Relaxed surfaces of In4SeS5 (Pmmn)

Miller indices refer to the conventional cell with roughly a = 7.9 Å, b = 10.4 Å, c = 6.2 Å. A slab's termination, or an adsorbate's site, needn't be the most stable one. Unless it was free, the lattice is the bulk crystal's, which may come from another functional.

A (021) slab (24 In, 30 S and 6 Se atoms), relaxed in r2SCAN+rVV10 with the first 20 atoms held:
60
Lattice="7.7631 0 0 0 15.9582 0 0 0 25.1422" pbc="T T F"
S 0.031 13.874 11.096
S 3.851 13.874 11.096
S 1.941 10.369 11.544
Se 5.822 10.481 11.451
S 0.031 6.734 12.1
S 3.851 6.734 12.1
In 5.822 5.151 12.445
In 3.893 9.167 12.549
In 7.752 9.167 12.549
In 1.941 13.006 12.549
In 0.011 1.135 12.593
In 3.87 1.135 12.593
In 5.822 13.255 12.593
In 1.941 5.151 12.697
S 3.912 3.568 13.042
S 7.733 3.568 13.042
S 5.822 15.891 13.598
Se 1.941 15.78 13.691
S 3.912 12.387 14.046
S 7.733 12.387 14.046
S 3.884 3.267 7.261
S 7.761 3.267 7.261
Se 5.822 14.946 7.48
S 1.941 14.861 7.62
S 0.014 11.203 8.101
S 3.868 11.203 8.101
S 0.003 7.927 8.326
S 3.879 7.927 8.326
In 3.89 5.45 8.604
In 7.755 5.45 8.604
In 0.017 13.762 8.597
In 3.864 13.762 8.597
In 1.941 2.216 8.767
In 5.822 2.231 8.75
In 1.941 9.705 8.838
In 5.822 9.682 8.762
S 5.822 4.626 9.93
S 3.893 1.135 10.076
S 7.752 1.135 10.076
Se 1.941 4.599 10.05
Se 5.822 5.703 15.092
S 0.011 9.168 15.066
S 3.871 9.168 15.066
S 1.941 5.677 15.213
In 5.822 0.598 16.304
In 1.941 0.621 16.381
In 1.941 8.072 16.392
In 5.822 8.087 16.375
In 0.008 4.853 16.539
In 3.873 4.853 16.539
In 3.899 12.499 16.546
In 7.746 12.499 16.546
S 3.885 2.376 16.816
S 7.76 2.376 16.816
S 3.895 15.057 17.041
S 7.749 15.057 17.041
S 5.822 11.4 17.522
Se 1.941 11.315 17.662
S 0.002 7.036 17.882
S 3.879 7.036 17.882

A (111) slab (24 In, 30 S and 6 Se atoms), relaxed in r2SCAN+rVV10 with the first 20 atoms held:
60
Lattice="9.8863 0 0 3.7905 11.3082 0 0 0 25.8276" pbc="T T F"
S 5.133 10.764 11.521
S 3.268 5.084 11.575
Se 9.854 2.934 11.672
In 7.279 2.871 11.808
In 10.718 5.804 11.81
In 3.779 0.096 11.925
In 4.188 8.502 11.857
S 11.571 8.492 11.876
S 6.268 0.631 12.097
S 8.229 6.278 12.111
S 6.268 4.079 13.716
S 8.229 9.726 13.731
In 10.718 10.261 13.903
S 2.926 1.864 13.951
In 10.309 1.855 13.971
In 3.779 4.553 14.018
In 7.218 7.486 14.02
Se 4.643 7.422 14.155
S 11.229 5.272 14.253
S 13.155 10.901 14.307
S 5.784 1.038 6.577
Se 3.439 4.522 7.171
S 6.978 6.905 7.201
S 5.679 10.648 7.339
S 9.779 2.408 7.428
S 12.459 8.412 7.354
In 4.974 8.187 7.755
In 10.944 4.458 7.918
In 7.967 11.293 8.023
In 7.422 1.837 8.142
In 0.886 0.625 9.244
S 10.172 6.255 9.32
In 11.328 9.113 9.383
In 4.202 4.075 9.543
S 6.68 3.816 9.577
In 7.683 7.02 9.589
S 8.367 0.197 9.741
S 3.297 1.643 9.841
Se 8.729 9.534 9.786
S 5.181 7.21 10.057
S 9.316 3.147 15.771
Se 5.768 0.822 16.042
S 11.2 8.713 15.986
S 6.13 10.16 16.087
In 6.814 3.336 16.239
In 10.295 6.282 16.285
S 7.817 6.54 16.251
In 3.169 1.244 16.445
S 4.325 4.102 16.508
In 3.725 9.731 16.584
In 7.075 8.52 17.685
In 10.321 10.372 17.804
In 3.553 5.898 17.91
In 9.523 2.17 18.073
S 4.718 7.948 18.4
S 2.039 1.944 18.474
S 12.608 11.017 18.489
S 7.519 3.452 18.627
Se 11.058 5.835 18.656
S 8.713 9.319 19.25

A (100) slab (16 In, 20 S and 4 Se atoms), relaxed in r2SCAN+rVV10 with the first 14 atoms held:
40
Lattice="6.1216 0 0 0 10.2357 0 0 0 29.9272" pbc="T T F"
In 0.081 0.097 13.023
S 1.459 2.559 13.023
In 0.081 5.021 13.023
Se 4.807 7.677 13.023
S 4.605 0.654 14.933
S 4.605 4.464 14.933
In 3.026 2.559 14.975
S 1.517 5.772 14.994
In 3.095 7.677 14.952
S 1.517 9.581 14.994
Se 1.314 2.559 16.904
In 6.041 5.215 16.904
S 4.662 7.677 16.904
In 6.041 10.139 16.904
S 5.697 0.491 7.164
S 5.697 4.626 7.164
In 4.634 2.559 7.765
Se 2.23 2.559 8.591
S 4.303 7.677 8.992
In 5.652 5.587 9.355
In 5.652 9.767 9.355
In 2.91 2.559 10.989
S 1.463 5.739 10.954
S 1.463 9.614 10.954
In 3.02 7.677 11.108
S 4.541 0.691 11.26
S 4.541 4.427 11.26
S 1.58 5.809 18.667
S 1.58 9.545 18.667
In 3.102 2.559 18.82
In 3.212 7.677 18.938
S 4.658 0.621 18.973
S 4.658 4.496 18.973
In 0.469 0.469 20.572
In 0.469 4.649 20.572
S 1.819 2.559 20.935
Se 3.892 7.677 21.336
In 1.487 7.677 22.162
S 0.425 5.609 22.763
S 0.425 9.744 22.763

A (121) slab (24 In, 30 S and 6 Se atoms), relaxed in r2SCAN+rVV10 with the first 24 atoms held:
60
Lattice="9.8863 0 0 -2.3054 14.0426 0 0 0 25.719" pbc="T T F"
Se 7.549 13.173 10.984
In 1.123 6.021 11.122
In 4.973 13.07 11.093
Se 8.434 5.919 11.231
S 2.133 8.241 11.541
S 3.268 1.205 11.557
In 4.622 8.696 11.871
In 0.832 1.816 12.003
S 8.229 2.173 12.437
S 7.059 9.18 12.453
S 0.62 11.449 12.819
In 8.004 11.434 12.835
S 1.685 4.352 12.9
In 4.188 4.366 12.884
S 5.133 6.621 13.266
S 3.963 13.628 13.282
In 1.474 13.985 13.716
In 7.57 7.105 13.848
S 1.342 0.554 14.162
S 0.173 7.56 14.178
Se 3.758 9.882 14.488
In 7.218 2.73 14.626
In 1.183 9.779 14.597
Se 4.643 2.628 14.735
S 7.563 13.383 7.14
Se 3.431 2.041 7.335
In 1.105 1.335 7.913
S 6.712 4.359 7.958
In -1.188 12.046 8.78
S 1.27 12.382 8.911
S 2.298 5.43 9.024
In 4.746 5.338 9.079
S -0.604 9.658 9.167
S 6.743 0.604 9.256
In 4.296 0.765 9.348
S 5.343 7.801 9.519
S 0.158 2.764 9.676
In 7.52 3.029 9.914
In 7.671 8.086 10.122
S 4.155 10.828 10.483
In 1.617 10.503 10.56
S 5.247 3.706 10.886
S 6.945 12.094 14.833
S 8.037 4.973 15.236
In 0.689 5.298 15.158
In 4.521 7.715 15.597
In 4.671 12.771 15.805
S 2.147 13.037 16.043
S 6.848 8 16.2
In 0.315 0.994 16.37
S 7.755 1.154 16.463
S 2.91 6.143 16.552
In 7.445 10.463 16.64
S 0.007 10.37 16.695
S 1.035 3.419 16.808
In 3.493 3.755 16.939
In 3.505 0.423 17.806
S 5.48 11.442 17.761
Se -1.126 13.76 18.384
S 4.629 2.418 18.579

A (111) slab (24 In, 30 S and 6 Se atoms), relaxed in r2SCAN+rVV10 with the first 20 atoms held:
60
Lattice="9.8863 0 0 3.7905 11.3082 0 0 0 25.7882" pbc="T T F"
S 6.268 4.079 11.521
S 8.229 9.726 11.535
In 10.718 10.261 11.708
S 2.926 1.864 11.756
In 10.309 1.855 11.776
In 3.779 4.553 11.823
In 7.218 7.486 11.825
Se 4.643 7.422 11.96
S 11.229 5.272 12.058
S 13.155 10.901 12.111
S 9.364 3.041 13.731
S 11.229 8.72 13.677
Se 6.063 0.891 13.828
In 3.488 0.827 13.964
In 6.927 3.76 13.965
S 7.781 6.449 14.032
In 10.284 6.458 14.013
In 3.779 9.36 14.081
S 4.438 4.235 14.267
S 6.268 9.896 14.253
S 12.713 11.18 6.474
Se 8.687 9.551 7.131
S 10.034 5.856 7.179
S 6.397 3.515 7.297
S 5.548 7.326 7.338
S 3.006 1.344 7.4
In 7.944 7.004 7.724
In 4.091 3.429 7.897
In 11.063 10.182 7.907
In 0.638 0.735 8.044
In 7.74 10.799 9.224
S 3.316 5.187 9.338
In 4.456 8.048 9.392
Se 9.776 2.863 9.45
In 7.187 3.001 9.523
In 10.769 6.109 9.548
S 6.374 0.546 9.718
S 11.805 8.529 9.656
S 5.324 10.446 9.706
S 8.276 6.191 10.064
S 2.431 2.122 15.724
S 4.332 7.767 16.07
S 9.173 9.175 16.082
S 12.578 11.093 16.133
In 9.824 2.205 16.24
In 3.52 5.313 16.265
Se 10.817 5.45 16.338
In 6.25 0.265 16.396
S 7.391 3.126 16.45
In 6.757 8.822 16.565
In 10.069 7.578 17.744
In 6.615 4.885 17.891
In 3.434 9.439 17.881
In 2.763 1.309 18.064
S 7.701 6.969 18.388
S 5.159 0.987 18.451
S 4.31 4.798 18.491
S 10.559 2.457 18.609
Se 5.81 10.071 18.658
S 11.671 8.441 19.314

A (121) slab (24 In, 30 S and 6 Se atoms), relaxed in r2SCAN+rVV10 with the first 24 atoms held:
60
Lattice="9.8863 0 0 -2.3054 14.0426 0 0 0 25.6639" pbc="T T F"
S 6.716 0.697 11.039
In 4.213 0.683 11.055
S 5.476 7.642 11.121
In 7.978 7.657 11.105
S 0.173 2.876 11.502
S -0.963 9.912 11.486
In 7.57 3.233 11.936
In 1.474 10.396 12.069
S 5.133 3.845 12.382
S 3.963 10.851 12.398
Se 7.549 13.173 12.708
In 1.123 6.021 12.847
In 4.973 13.07 12.817
Se 8.434 5.919 12.956
S 3.268 1.205 13.282
S 2.133 8.241 13.266
In 4.622 8.696 13.595
In 0.832 1.816 13.728
S 8.229 2.173 14.162
S 7.059 9.18 14.178
S 0.62 11.449 14.543
S 1.685 4.352 14.624
In 4.188 4.366 14.609
In 8.004 11.434 14.559
S 6.763 0.999 7.214
S 0.279 3.621 7.409
In 7.935 2.983 7.917
S 3.669 6.031 7.922
S 0.462 0.002 8.815
In 5.576 13.719 8.883
Se 3.739 2.224 9.046
In 1.652 6.921 9.036
S -0.802 7.037 8.982
S 6.18 11.322 9.148
In 1.201 2.413 9.301
Se 2.162 9.483 9.453
S 7.009 4.397 9.69
In 4.495 4.746 9.879
In 4.587 9.694 10.073
In -1.409 12.126 10.387
S 1.122 12.461 10.522
S 2.206 5.33 10.867
S 3.889 13.762 14.797
S 4.974 6.631 15.142
In 7.505 6.965 15.276
In 1.509 9.397 15.591
In 3.907 0.303 15.785
S 1.392 0.652 15.974
Se 3.933 9.609 16.211
In 7.2 2.636 16.363
S -0.084 7.77 16.516
Se 4.663 2.825 16.618
In 4.444 12.17 16.628
S 6.898 12.055 16.682
S 7.94 5.047 16.849
In 0.52 5.372 16.781
In 0.466 2.066 17.747
S 2.427 13.06 17.742
S 8.122 1.428 18.254
S 1.638 4.05 18.45

A (010) slab (8 In, 10 S and 2 Se atoms), relaxed in r2SCAN+rVV10 with the first 6 atoms held:
20
Lattice="6.1216 0 0 0 7.7631 0 0 0 24.382" pbc="T T F"
S 4.605 0.031 11.537
S 4.605 3.851 11.537
In 0.081 1.941 12.094
In 6.041 5.822 12.288
S 1.517 3.912 12.845
S 1.517 7.733 12.845
S 4.536 3.995 7.653
S 4.536 7.65 7.653
In 5.561 1.941 8.225
Se 1.255 5.822 9.542
In 3.048 4.023 9.598
In 3.048 7.622 9.598
S 1.513 1.941 9.687
S 4.609 5.822 14.695
In 3.073 0.141 14.784
Se 4.867 1.941 14.84
In 3.073 3.74 14.784
In 0.56 5.822 16.157
S 1.585 0.113 16.729
S 1.585 3.768 16.729

A (021) slab (40 In, 50 S and 10 Se atoms), relaxed in r2SCAN+rVV10 with the first 34 atoms held:
100
Lattice="7.7631 0 0 0 15.9582 0 0 0 32.995" pbc="T T F"
In 1.941 5.151 12.697
S 3.912 3.568 13.042
S 7.733 3.568 13.042
S 5.822 15.891 13.598
Se 1.941 15.78 13.691
S 3.912 12.387 14.046
S 7.733 12.387 14.046
S 0.031 9.178 15.023
S 3.851 9.178 15.023
Se 5.822 5.784 15.377
S 1.941 5.673 15.47
S 0.031 2.038 16.027
S 3.851 2.038 16.027
In 5.822 0.455 16.371
In 3.893 4.471 16.475
In 7.752 4.471 16.475
In 1.941 8.31 16.475
In 5.822 8.558 16.52
In 0.011 12.397 16.52
In 3.87 12.397 16.52
In 1.941 0.455 16.624
S 3.912 14.83 16.968
S 7.733 14.83 16.968
S 5.822 11.195 17.525
Se 1.941 11.084 17.618
S 3.912 7.69 17.972
S 7.733 7.69 17.972
S 0.031 4.481 18.949
S 3.851 4.481 18.949
Se 5.822 1.088 19.304
S 1.941 0.976 19.397
S 0.031 13.3 19.953
S 3.851 13.3 19.953
In 5.822 11.717 20.298
S 3.892 3.165 7.247
S 7.753 3.165 7.247
Se 5.822 14.687 7.443
S 1.941 14.646 7.639
S 0.015 10.972 8.017
S 3.866 10.972 8.017
S 0.002 7.744 8.183
S 3.879 7.744 8.183
In 0.011 13.486 8.518
In 3.87 13.486 8.518
In 3.905 5.321 8.605
In 7.739 5.321 8.605
In 1.941 2.143 8.741
In 5.822 9.461 8.717
In 5.822 2.212 8.771
In 1.941 9.48 8.794
S 3.899 0.993 10.003
S 7.745 0.993 10.003
S 5.822 4.547 9.997
Se 1.941 4.497 10.059
S 3.883 13.631 11.036
S 7.762 13.631 11.036
S 1.941 10.154 11.39
Se 5.822 10.269 11.352
S 0.029 6.733 11.997
S 3.852 6.733 11.997
In 0.007 1.139 12.475
In 3.874 1.139 12.475
In 5.822 5.21 12.585
In 0.015 9.103 12.565
In 3.866 9.103 12.565
In 1.941 13.225 12.586
In 5.822 13.392 12.63
In 1.941 3.476 20.365
In 5.822 3.643 20.409
In 3.897 7.765 20.43
In 7.748 7.765 20.43
In 1.941 11.658 20.41
In 3.889 15.729 20.52
In 7.756 15.729 20.52
S 3.911 10.135 20.998
S 7.734 10.135 20.998
Se 1.941 6.599 21.643
S 5.822 6.714 21.605
S 0.001 3.236 21.959
S 3.88 3.236 21.959
Se 5.822 12.371 22.936
S 1.941 12.321 22.998
S 0.018 15.875 22.992
S 3.864 15.875 22.992
In 5.822 7.388 24.201
In 1.941 14.656 24.224
In 1.941 7.407 24.278
In 5.822 14.724 24.254
In 0.024 11.547 24.39
In 3.858 11.547 24.39
In 3.893 3.382 24.477
In 7.752 3.382 24.477
S 3.884 9.124 24.812
S 7.761 9.124 24.812
S 3.897 5.896 24.978
S 7.748 5.896 24.978
S 5.822 2.222 25.356
Se 1.941 2.181 25.552
S 0.01 13.703 25.748
S 3.871 13.703 25.748

A (111) slab (40 In, 50 S and 10 Se atoms), relaxed in r2SCAN+rVV10 with the first 40 atoms held:
100
Lattice="9.8863 0 0 3.7905 11.3082 0 0 0 34.5295" pbc="T T F"
S 6.268 4.079 13.716
S 8.229 9.726 13.731
In 10.718 10.261 13.903
S 2.926 1.864 13.951
In 10.309 1.855 13.971
In 3.779 4.553 14.018
In 7.218 7.486 14.02
Se 4.643 7.422 14.155
S 11.229 5.272 14.253
S 13.155 10.901 14.307
S 9.364 3.041 15.926
S 11.229 8.72 15.872
Se 6.063 0.891 16.023
In 3.488 0.827 16.159
In 6.927 3.76 16.161
S 7.781 6.449 16.227
In 10.284 6.458 16.208
In 3.779 9.36 16.276
S 6.268 9.896 16.448
S 4.438 4.235 16.462
S 2.478 2.035 18.067
S 4.438 7.683 18.082
In 6.927 8.218 18.254
In 10.309 11.12 18.322
S 12.812 11.129 18.302
In 9.875 2.509 18.369
In 3.428 5.443 18.371
Se 10.739 5.379 18.506
S 7.438 3.229 18.604
S 9.364 8.858 18.658
S 7.438 6.677 20.223
S 5.574 0.998 20.277
Se 6.063 10.156 20.374
In 3.137 1.717 20.512
In 3.488 10.092 20.51
S 3.991 4.406 20.578
In 6.493 4.415 20.559
In 9.875 7.317 20.627
S 10.534 2.191 20.813
S 12.364 7.852 20.799
S 5.835 1.005 6.587
Se 3.463 4.532 7.167
S 6.894 6.845 7.187
S 12.436 8.424 7.279
S 5.704 10.585 7.315
S 9.793 2.393 7.445
In 4.914 8.142 7.782
In 10.985 4.429 7.965
In 7.979 11.287 8.016
In 7.439 1.798 8.19
In 0.92 0.611 9.178
S 10.159 6.235 9.315
In 11.319 9.079 9.321
In 4.259 4.131 9.535
In 7.647 7.041 9.525
S 6.717 3.794 9.613
S 8.412 0.145 9.764
S 3.331 1.638 9.8
Se 8.743 9.519 9.765
S 5.105 7.155 10.106
S 5.242 10.745 11.434
S 3.075 4.753 11.58
Se 9.839 2.954 11.683
S 11.59 8.455 11.811
In 7.299 2.868 11.866
In 10.668 5.903 11.86
In 4.19 8.561 11.917
In 3.795 0.131 11.961
S 8.178 6.35 11.997
S 6.243 0.649 12.116
S 10.559 5.621 22.414
S 12.415 11.228 22.533
In 3.122 6.138 22.569
In 6.516 9.017 22.613
In 6.135 0.367 22.67
In 9.504 3.402 22.664
S 9.003 9.123 22.719
Se 6.964 3.316 22.846
S 3.841 1.517 22.949
S 5.465 6.833 23.096
S 5.602 10.423 24.423
S 3.585 4.632 24.729
S 8.391 6.125 24.765
Se 11.85 8.059 24.765
S 10.086 2.476 24.916
In 2.657 2.139 24.995
In 12.946 10.537 25.005
S 6.644 0.035 25.215
In 9.274 8.499 25.209
In 5.996 5.659 25.352
In 9.364 4.472 26.34
In 2.727 6.291 26.514
In 5.818 1.841 26.565
In 5.793 9.436 26.748
S 7.01 3.877 27.085
S 5.003 6.993 27.214
S 8.157 9.154 27.251
S 3.813 10.733 27.343
Se 3.453 1.738 27.363
S 10.967 5.265 27.942

A (111) slab (40 In, 50 S and 10 Se atoms), relaxed in r2SCAN+rVV10 with the first 40 atoms held:
100
Lattice="9.8863 0 0 3.7905 11.3082 0 0 0 34.4902" pbc="T T F"
S 9.364 3.041 13.731
S 11.229 8.72 13.677
Se 6.063 0.891 13.828
In 3.488 0.827 13.964
In 6.927 3.76 13.965
S 7.781 6.449 14.032
In 10.284 6.458 14.013
In 3.779 9.36 14.081
S 4.438 4.235 14.267
S 6.268 9.896 14.253
S 2.478 2.035 15.872
S 4.438 7.683 15.886
In 6.927 8.218 16.059
In 10.309 11.12 16.127
S 12.812 11.129 16.107
In 9.875 2.509 16.174
In 3.428 5.443 16.176
Se 10.739 5.379 16.311
S 7.438 3.229 16.409
S 9.364 8.858 16.462
S 7.438 6.677 18.028
S 5.574 0.998 18.082
Se 6.063 10.156 18.179
In 3.137 1.717 18.316
In 3.488 10.092 18.314
S 3.991 4.406 18.383
In 6.493 4.415 18.364
In 9.875 7.317 18.432
S 10.534 2.191 18.618
S 12.364 7.852 18.604
S 10.534 5.639 20.237
S 12.364 11.3 20.223
In 3.137 6.174 20.41
In 6.085 0.466 20.525
In 9.524 3.399 20.527
In 6.519 9.076 20.478
S 9.022 9.086 20.458
Se 6.949 3.336 20.662
S 3.648 1.186 20.759
S 5.574 6.814 20.813
S 12.763 11.149 6.474
Se 8.724 9.452 7.062
S 9.921 5.766 7.19
S 6.416 3.558 7.302
S 5.501 7.341 7.269
S 3.015 1.335 7.404
In 7.851 6.934 7.762
In 4.12 3.416 7.933
In 11.078 10.154 7.873
In 0.646 0.698 8.089
In 7.764 10.77 9.08
S 3.268 5.158 9.338
In 4.441 7.996 9.351
Se 9.809 2.827 9.503
In 7.228 2.97 9.503
In 10.689 6.125 9.507
S 11.803 8.501 9.631
S 6.417 0.508 9.657
S 5.367 10.391 9.713
S 8.177 6.184 10.138
S 8.303 9.76 11.4
S 6.125 3.749 11.535
In 10.748 10.242 11.721
In 10.346 1.838 11.848
S 2.911 1.919 11.788
In 3.691 4.571 11.865
Se 4.64 7.359 11.897
In 7.201 7.599 11.911
S 11.162 5.345 11.956
S 13.135 10.912 12.131
S 3.667 4.623 22.359
S 5.64 10.19 22.534
In 2.666 2.388 22.642
In 9.602 7.935 22.579
Se 12.163 8.176 22.593
In 13.111 10.964 22.626
S 10.101 2.307 22.702
In 6.055 5.293 22.77
S 6.887 0.478 22.955
S 8.5 5.775 23.09
S 8.625 9.351 24.352
S 6.595 3.719 24.834
S 11.435 5.144 24.777
S 4.999 7.034 24.86
In 5.784 1.257 24.988
Se 3.203 1.4 24.987
In 6.113 9.41 24.984
In 12.362 7.539 25.139
S 3.648 10.377 25.152
In 9.039 4.765 25.41
In 2.48 3.529 26.402
In 8.892 0.811 26.557
In 5.725 5.381 26.617
In 8.951 8.601 26.728
S 9.997 2.891 27.086
S 6.596 0.669 27.188
S 11.301 8.194 27.222
S 6.882 9.769 27.3
Se 8.079 6.082 27.428
S 4.039 4.386 28.017

A (121) slab (40 In, 50 S and 10 Se atoms), relaxed in r2SCAN+rVV10 with the first 38 atoms held:
100
Lattice="9.8863 0 0 -2.3054 14.0426 0 0 0 32.7265" pbc="T T F"
S 1.685 4.352 12.9
S 5.133 6.621 13.266
S 3.963 13.628 13.282
In 1.474 13.985 13.716
In 7.57 7.105 13.848
S 1.342 0.554 14.162
S 0.173 7.56 14.178
Se 3.758 9.882 14.488
In 7.218 2.73 14.626
In 1.183 9.779 14.597
Se 4.643 2.628 14.735
S 8.229 4.95 15.045
S 7.059 11.956 15.061
In 0.832 5.405 15.375
In 4.622 12.568 15.507
S 2.133 12.925 15.941
S 3.268 5.889 15.957
In 4.213 8.143 16.338
S 6.716 8.158 16.323
In 0.397 1.076 16.388
S 7.781 1.061 16.404
S 1.342 3.33 16.77
S 0.173 10.337 16.785
In 7.57 10.694 17.219
In 3.779 3.814 17.352
S 6.268 4.269 17.681
S 5.133 11.305 17.665
Se -0.032 6.591 17.991
In 7.279 6.489 18.1
In 1.123 13.482 18.13
Se -1.453 13.38 18.239
S 4.438 1.659 18.549
S 3.268 8.665 18.565
In 6.927 2.114 18.878
In 0.832 9.277 19.011
S 8.229 9.634 19.445
S 9.364 2.598 19.461
S 2.926 4.867 19.826
S 7.478 13.386 7.233
Se 3.379 1.992 7.289
In 1.066 1.321 7.965
S 6.788 4.259 7.973
S 2.421 5.529 8.682
In -1.215 12.017 8.815
S 1.242 12.364 8.852
In 4.819 5.209 9.04
S -0.618 9.598 9.071
S 6.696 0.614 9.28
In 4.255 0.818 9.35
S 5.441 7.698 9.391
S 0.164 2.812 9.691
In 7.488 3.062 10.023
In 7.742 8.01 10.159
In 1.532 10.433 10.444
S 4.058 10.754 10.447
In 1.279 5.872 10.774
S 5.037 3.509 10.873
In 4.807 13.012 11.045
Se 7.427 13.057 10.997
Se 8.583 5.845 11.207
S 2.955 0.747 11.448
S 2.035 8.195 11.533
In 4.519 8.51 11.619
In 0.848 2.03 12.083
S 8.249 2.198 12.42
S 7.074 9.202 12.382
S 0.619 11.413 12.792
In -1.869 11.473 12.886
In 4.175 4.381 12.962
In 0.436 4.838 19.765
In 4.175 11.788 19.841
S 1.686 11.848 19.935
S 7.423 0.017 20.344
S 6.248 7.021 20.306
In 3.763 7.189 20.644
In 0.092 0.709 21.107
S 2.576 1.024 21.193
S 1.656 8.472 21.279
Se 5.914 3.374 21.519
Se 4.764 10.205 21.729
In 7.385 10.25 21.682
S -0.426 5.71 21.853
In 3.332 3.347 21.952
S -1.752 12.507 22.28
In 0.773 12.828 22.283
In 6.755 1.209 22.568
In 7.009 6.157 22.703
S 4.447 6.407 23.036
S 9.056 1.521 23.335
In 0.356 8.401 23.376
S 7.801 8.605 23.446
In -0.209 4.01 23.686
S 2.923 13.663 23.656
S 1.063 10.898 23.875
In 3.52 11.245 23.912
S 2.19 3.69 24.044
S 7.709 4.96 24.753
In 3.545 7.898 24.762
Se 1.232 7.227 25.438
S 4.714 9.875 25.494
